Relaxed structures: VRu2Ga

Films of VRu2Ga with (110) faces were cut to different thicknesses. Each has the bulk's composition, and bare surfaces. The in-plane lattice was held at the bulk's, and all atoms relaxed.

The (110) surface of VRu2Ga (Fm-3m), 4.2 Å film, relaxed in r2SCAN:
8
Lattice="4.2238 0 0 0 5.9734 0 0 0 15.1032" pbc="T T F"
Ga 2.112 0 6.236
Ru 0 1.504 6.585
Ru 0 4.47 6.585
V 2.112 2.987 6.758
V 0 0 8.345
Ru 2.112 1.483 8.518
Ru 2.112 4.49 8.518
Ga 0 2.987 8.868

The (110) surface of VRu2Ga (Fm-3m), 4.2 Å film, relaxed in PBEsol:
8
Lattice="4.2063 0 0 0 5.9487 0 0 0 15.1032" pbc="T T F"
Ga 2.103 0 6.221
Ru 0 1.503 6.589
Ru 0 4.445 6.589
V 2.103 2.974 6.772
V 0 0 8.332
Ru 2.103 1.471 8.514
Ru 2.103 4.478 8.514
Ga 0 2.974 8.882

The (110) surface of VRu2Ga (Fm-3m), 4.2 Å film, relaxed in r2SCAN+SOC:
8
Lattice="4.2242 0 0 0 5.9739 0 0 0 15.1032" pbc="T T F"
Ga 2.112 0 6.237
Ru 0 1.504 6.585
Ru 0 4.47 6.585
V 2.112 2.987 6.757
V 0 0 8.346
Ru 2.112 1.483 8.518
Ru 2.112 4.491 8.518
Ga 0 2.987 8.866

The (110) surface of VRu2Ga (Fm-3m), 6.3 Å film, relaxed in r2SCAN:
12
Lattice="4.2238 0 0 0 5.9734 0 0 0 17.2063" pbc="T T F"
Ga 2.112 0 6.213
Ru 0 1.461 6.588
Ru 0 4.512 6.588
V 2.112 2.987 6.653
V 0 0 8.603
Ru 2.112 1.46 8.603
Ga 0 2.987 8.603
Ru 2.112 4.513 8.603
Ru 0 1.461 10.618
V 2.112 2.987 10.553
Ru 0 4.512 10.618
Ga 2.112 0 10.994

The (110) surface of VRu2Ga (Fm-3m), 6.3 Å film, relaxed in PBEsol:
12
Lattice="4.2063 0 0 0 5.9487 0 0 0 17.2063" pbc="T T F"
Ga 2.103 0 6.198
Ru 0 1.45 6.599
Ru 0 4.499 6.599
V 2.103 2.974 6.677
V 0 0 8.603
Ru 2.103 1.445 8.603
Ga 0 2.974 8.603
Ru 2.103 4.503 8.603
V 2.103 2.974 10.53
Ru 0 1.45 10.608
Ru 0 4.499 10.608
Ga 2.103 0 11.009

The (110) surface of VRu2Ga (Fm-3m), 6.3 Å film, relaxed in r2SCAN+SOC:
12
Lattice="4.2242 0 0 0 5.9739 0 0 0 17.2063" pbc="T T F"
Ga 2.112 0 6.212
Ru 0 1.461 6.588
Ru 0 4.513 6.588
V 2.112 2.987 6.654
V 0 0 8.603
Ru 2.112 1.46 8.603
Ga 0 2.987 8.603
Ru 2.112 4.514 8.603
Ru 0 1.461 10.618
V 2.112 2.987 10.552
Ru 0 4.513 10.618
Ga 2.112 0 10.994

The (110) surface of VRu2Ga (Fm-3m), 8.4 Å film, relaxed in r2SCAN:
16
Lattice="4.2238 0 0 0 5.9734 0 0 0 19.3095" pbc="T T F"
Ga 2.112 0 6.241
Ru 0 1.458 6.579
Ru 0 4.515 6.579
V 2.112 2.987 6.653
V 0 0 8.532
Ru 2.112 1.48 8.58
Ga 0 2.987 8.607
Ru 2.112 4.494 8.58
Ga 2.112 0 10.702
Ru 0 1.507 10.73
Ru 0 4.466 10.73
V 2.112 2.987 10.777
V 0 0 12.657
Ru 2.112 1.528 12.73
Ru 2.112 4.445 12.73
Ga 0 2.987 13.068

The (110) surface of VRu2Ga (Fm-3m), 8.4 Å film, relaxed in PBEsol:
16
Lattice="4.2063 0 0 0 5.9487 0 0 0 19.3095" pbc="T T F"
Ga 2.103 0 6.232
Ru 0 1.447 6.592
Ru 0 4.502 6.592
V 2.103 2.974 6.676
V 0 0 8.535
Ru 2.103 1.47 8.584
Ga 0 2.974 8.611
Ru 2.103 4.479 8.584
Ga 2.103 0 10.698
Ru 0 1.505 10.726
Ru 0 4.444 10.726
V 2.103 2.974 10.774
V 0 0 12.634
Ru 2.103 1.528 12.717
Ru 2.103 4.421 12.717
Ga 0 2.974 13.077

The (110) surface of VRu2Ga (Fm-3m), 8.4 Å film, relaxed in r2SCAN+SOC:
16
Lattice="4.2242 0 0 0 5.9739 0 0 0 19.3095" pbc="T T F"
Ga 2.112 0 6.24
Ru 0 1.458 6.579
Ru 0 4.516 6.579
V 2.112 2.987 6.652
V 0 0 8.534
Ru 2.112 1.479 8.579
Ga 0 2.987 8.606
Ru 2.112 4.494 8.579
Ga 2.112 0 10.703
Ru 0 1.507 10.73
Ru 0 4.466 10.73
V 2.112 2.987 10.776
V 0 0 12.658
Ru 2.112 1.529 12.731
Ru 2.112 4.445 12.731
Ga 0 2.987 13.07
